Relaxed crystal structures

MgB12 (Fm-3m), relaxed in r2SCAN+rVV10:
{"group": "Fm-3m", "cell": {"a": 7.416}, "sites": [["Mg", "4a", 0, 0, 0], ["B", "48i", 0.5, 0.1687, 0.1687]]}

LaBeB5 (P4mm), relaxed in r2SCAN+rVV10:
{"group": "P4mm", "cell": {"a": 4.17, "c": 4.427}, "sites": [["La", "1a", 0, 0, 0.02], ["Be", "1b", 0.5, 0.5, 0.818], ["B", "1b", 0.5, 0.5, 0.2259], ["B", "4f", 0.1995, 0.5, 0.5004]]}

MgBeB8 (Pmn21), relaxed in r2SCAN:
{"group": "Pmn2_1", "cell": {"a": 4.399, "b": 5.645, "c": 7.121}, "sites": [["Mg", "2a", 0, 0.1702, 0.139], ["Be", "2a", 0, 0.4916, 0.4011], ["B", "2a", 0, -0.0008, 0.8582], ["B", "2a", 0, 0.519, 0.6789], ["B", "2a", 0, 0.6855, 0.8759], ["B", "2a", 0, 0.1869, 0.6716], ["B", "4b", 0.3086, 0.8666, 0.9545], ["B", "4b", 0.3082, 0.3792, 0.5994]]}

YBe2AlB12 (C2/c), relaxed in r2SCAN:
{"group": "I2/a", "cell": {"a": 10.624, "b": 8.322, "c": 6.05, "beta": 92.98}, "sites": [["Y", "4e", 0.25, 0.6378, 0], ["Al", "4d", 0.25, 0.25, 0.25], ["Be", "8f", 0.0762, 0.4537, 0.2344], ["B", "8f", 0.085, 0.4489, 0.7398], ["B", "8f", 0.0644, 0.839, 0.1587], ["B", "8f", 0.0571, 0.8352, 0.8494], ["B", "8f", 0.1661, 0.967, 0.0033], ["B", "8f", 0.0858, 0.1709, -0.0008], ["B", "8f", 0.154, 0.3664, 0.9879]]}

YMg3BeB27 (Cm), relaxed in r2SCAN:
{"group": "Im", "cell": {"a": 8.183, "b": 5.942, "c": 10.754, "beta": 89.98}, "sites": [["Y", "2a", 0.6413, 0, 0.2524], ["Mg", "2a", 0.3808, 0, 0.7357], ["Mg", "4b", 0.2332, 0.2466, 0.25], ["Be", "2a", 0.9725, 0, 0.1714], ["B", "2a", 0.9716, 0, 0.3464], ["B", "2a", 0.0286, 0, 0.8335], ["B", "2a", 0.0284, 0, 0.6686], ["B", "2a", 0.1745, 0, 0.0788], ["B", "2a", 0.1715, 0, 0.4215], ["B", "2a", 0.8247, 0, 0.9151], ["B", "2a", 0.8281, 0, 0.5884], ["B", "2a", 0.3774, 0, 0.1406], ["B", "2a", 0.3746, 0, 0.3598], ["B", "2a", 0.6142, 0, 0.8684], ["B", "2a", 0.6202, 0, 0.6287], ["B", "4b", 0.8379, 0.1586, 0.0579], ["B", "4b", 0.8388, 0.1559, 0.4458], ["B", "4b", 0.1637, 0.1578, 0.9376], ["B", "4b", 0.163, 0.1565, 0.5632], ["B", "4b", 0.4551, 0.2532, 0.0821], ["B", "4b", 0.4535, 0.2532, 0.4205], ["B", "4b", 0.5429, 0.2528, 0.9285], ["B", "4b", 0.5447, 0.252, 0.5722]]}

YBe2B13 (C2/m), relaxed in r2SCAN:
{"group": "I2/m", "cell": {"a": 8.339, "b": 5.862, "c": 10.442, "beta": 90.19}, "sites": [["Y", "4i", 0.6272, 0, 0.2454], ["Be", "4e", 0.25, 0.25, 0.25], ["Be", "4i", 0.3647, 0, 0.153], ["B", "4i", 0.367, 0, 0.3515], ["B", "4i", 0.9634, 0, 0.165], ["B", "4i", 0.963, 0, 0.3343], ["B", "8j", 0.8389, 0.1598, 0.0555], ["B", "8j", 0.8387, 0.1598, 0.443], ["B", "8j", 0.4583, 0.2585, 0.0802], ["B", "8j", 0.4549, 0.2481, 0.4197], ["B", "4i", 0.1579, 0, 0.0946], ["B", "4i", 0.1697, 0, 0.4105]]}

YBe2B13 (C2/m), relaxed in r2SCAN+rVV10:
{"group": "I2/m", "cell": {"a": 8.243, "b": 5.754, "c": 10.659, "beta": 90.16}, "sites": [["Y", "4i", 0.6356, 0, 0.2554], ["Be", "4e", 0.25, 0.25, 0.25], ["Be", "4i", 0.9655, 0, 0.1722], ["B", "4i", 0.9607, 0, 0.3448], ["B", "8j", 0.838, 0.1645, 0.056], ["B", "8j", 0.8385, 0.1604, 0.4481], ["B", "8j", 0.4562, 0.247, 0.0801], ["B", "8j", 0.4516, 0.2454, 0.4214], ["B", "4i", 0.1706, 0, 0.0874], ["B", "4i", 0.164, 0, 0.4069], ["B", "4i", 0.3679, 0, 0.153], ["B", "4i", 0.3615, 0, 0.3448]]}

Mg3HfBe2B26 (P-1), relaxed in r2SCAN:
{"group": "P-1", "cell": {"a": 8.088, "b": 6.002, "c": 7.468, "alpha": 66.63, "beta": 56.93, "gamma": 90.53}, "sites": [["Hf", "1b", 0, 0, 0.5], ["Mg", "1g", 0, 0.5, 0.5], ["Mg", "2i", 0.377, 0.7323, 0.5247], ["Be", "2i", 0.7962, 0.8272, 0.3448], ["B", "2i", 0.6281, 0.6565, 0.6882], ["B", "2i", 0.7722, 0.0983, 0.1204], ["B", "2i", 0.7727, 0.7796, 0.1208], ["B", "2i", 0.3928, 0.711, 0.8861], ["B", "2i", 0.3926, 0.4027, 0.8854], ["B", "2i", 0.3811, 0.1826, 0.1504], ["B", "2i", 0.3843, 0.6706, 0.1501], ["B", "2i", 0.03, 0.8298, 0.8506], ["B", "2i", 0.0305, 0.3209, 0.8537], ["B", "2i", 0.0963, 0.9195, 0.1573], ["B", "2i", 0.7523, 0.5793, 0.8371], ["B", "2i", 0.2577, 0.8649, 0.2626], ["B", "2i", 0.0122, 0.6248, 0.7423]]}

Mg3HfBe2B26 (P-1), relaxed in r2SCAN+rVV10:
{"group": "P-1", "cell": {"a": 8.081, "b": 5.999, "c": 7.46, "alpha": 66.62, "beta": 56.89, "gamma": 90.54}, "sites": [["Hf", "1b", 0, 0, 0.5], ["Mg", "1g", 0, 0.5, 0.5], ["Mg", "2i", 0.3794, 0.734, 0.5215], ["Be", "2i", 0.7965, 0.8272, 0.3449], ["B", "2i", 0.6287, 0.6568, 0.6879], ["B", "2i", 0.7718, 0.0978, 0.1211], ["B", "2i", 0.7722, 0.7793, 0.1215], ["B", "2i", 0.393, 0.7112, 0.8855], ["B", "2i", 0.3929, 0.4032, 0.8847], ["B", "2i", 0.381, 0.1825, 0.1505], ["B", "2i", 0.3841, 0.6704, 0.1503], ["B", "2i", 0.0301, 0.8298, 0.8504], ["B", "2i", 0.0306, 0.3212, 0.8534], ["B", "2i", 0.0965, 0.9195, 0.1572], ["B", "2i", 0.7527, 0.5793, 0.8371], ["B", "2i", 0.2576, 0.8646, 0.2631], ["B", "2i", 0.0131, 0.6253, 0.7414]]}

Mg3HfBe2B26 (P-1), relaxed in r2SCAN+rVV10:
{"group": "P-1", "cell": {"a": 8.119, "b": 6.129, "c": 7.279, "alpha": 64.65, "beta": 58.24, "gamma": 91.57}, "sites": [["Hf", "1b", 0, 0, 0.5], ["Mg", "1g", 0, 0.5, 0.5], ["Mg", "2i", 0.3961, 0.7492, 0.4942], ["Be", "2i", 0.3834, 0.6865, 0.1531], ["B", "2i", 0.8125, 0.8315, 0.3302], ["B", "2i", 0.6415, 0.6673, 0.6646], ["B", "2i", 0.7726, 0.0851, 0.1245], ["B", "2i", 0.7745, 0.7771, 0.1274], ["B", "2i", 0.4037, 0.7242, 0.8608], ["B", "2i", 0.3941, 0.4165, 0.871], ["B", "2i", 0.3684, 0.1832, 0.1667], ["B", "2i", 0.0319, 0.8359, 0.8488], ["B", "2i", 0.0322, 0.322, 0.8455], ["B", "2i", 0.0976, 0.916, 0.1634], ["B", "2i", 0.7532, 0.5761, 0.844], ["B", "2i", 0.2408, 0.8656, 0.293], ["B", "2i", 0.0231, 0.6331, 0.7303]]}

Mg3HfBe2B26 (C2), relaxed in r2SCAN+rVV10:
{"group": "I2", "cell": {"a": 5.997, "b": 10.972, "c": 8.089, "beta": 90.53}, "sites": [["Hf", "2a", 0, -0.0003, 0], ["Mg", "2b", 0, 0.499, 0.5], ["Mg", "4c", 0.7448, -0.0158, 0.3873], ["Be", "4c", 0.7491, 0.9241, 0.7197], ["B", "4c", 0.7508, 0.0955, 0.7222], ["B", "4c", 0.9065, 0.8101, 0.584], ["B", "4c", 0.5921, 0.8106, 0.5842], ["B", "4c", 0.9055, 0.1922, 0.5847], ["B", "4c", 0.5939, 0.1924, 0.5845], ["B", "4c", 0.0066, 0.8262, 0.2062], ["B", "4c", 0.4976, 0.8249, 0.2082], ["B", "4c", 0.0067, 0.1761, 0.2053], ["B", "4c", 0.4956, 0.1766, 0.2081], ["B", "4c", 0.7475, 0.8317, 0.9226], ["B", "4c", 0.7484, 0.1714, 0.9233], ["B", "4c", 0.7467, 0.8776, 0.1344], ["B", "4c", 0.7456, 0.118, 0.1374]]}

Mg3HfBe2B26 (P1), relaxed in r2SCAN+rVV10:
{"group": "P1", "cell": {"a": 8.073, "b": 6.01, "c": 7.468, "alpha": 66.59, "beta": 56.95, "gamma": 90.5}, "sites": [["Hf", "1a", 0.0041, 0.0021, 0.5003], ["Mg", "1a", -0.0065, 0.5036, 0.4997], ["Mg", "1a", 0.3884, 0.6562, 0.5004], ["Mg", "1a", 0.6108, 0.1596, 0.4993], ["Be", "1a", 0.7959, 0.8259, 0.3439], ["Be", "1a", 0.2038, 0.1701, 0.6568], ["B", "1a", 0.6264, 0.6576, 0.6883], ["B", "1a", 0.3731, 0.3442, 0.3121], ["B", "1a", 0.7727, 0.0987, 0.1189], ["B", "1a", 0.2263, 0.9011, 0.8826], ["B", "1a", 0.774, 0.7815, 0.1183], ["B", "1a", 0.2268, 0.2187, 0.8815], ["B", "1a", 0.3909, 0.7101, 0.8879], ["B", "1a", 0.6085, 0.291, 0.1127], ["B", "1a", 0.3916, 0.4033, 0.8865], ["B", "1a", 0.6093, 0.5981, 0.1129], ["B", "1a", 0.3815, 0.1831, 0.1503], ["B", "1a", 0.6189, 0.8171, 0.8502], ["B", "1a", 0.3843, 0.6704, 0.1497], ["B", "1a", 0.6157, 0.3297, 0.8499], ["B", "1a", 0.0303, 0.829, 0.8509], ["B", "1a", 0.9696, 0.1697, 0.1501], ["B", "1a", 0.0311, 0.321, 0.853], ["B", "1a", 0.969, 0.678, 0.1466], ["B", "1a", 0.0959, 0.9194, 0.1588], ["B", "1a", 0.9038, 0.0812, 0.8423], ["B", "1a", 0.7541, 0.5809, 0.8354], ["B", "1a", 0.2462, 0.4207, 0.1642], ["B", "1a", 0.2577, 0.8642, 0.2645], ["B", "1a", 0.7424, 0.136, 0.7359], ["B", "1a", 0.0177, 0.6271, 0.7375], ["B", "1a", 0.9827, 0.3729, 0.2622]]}
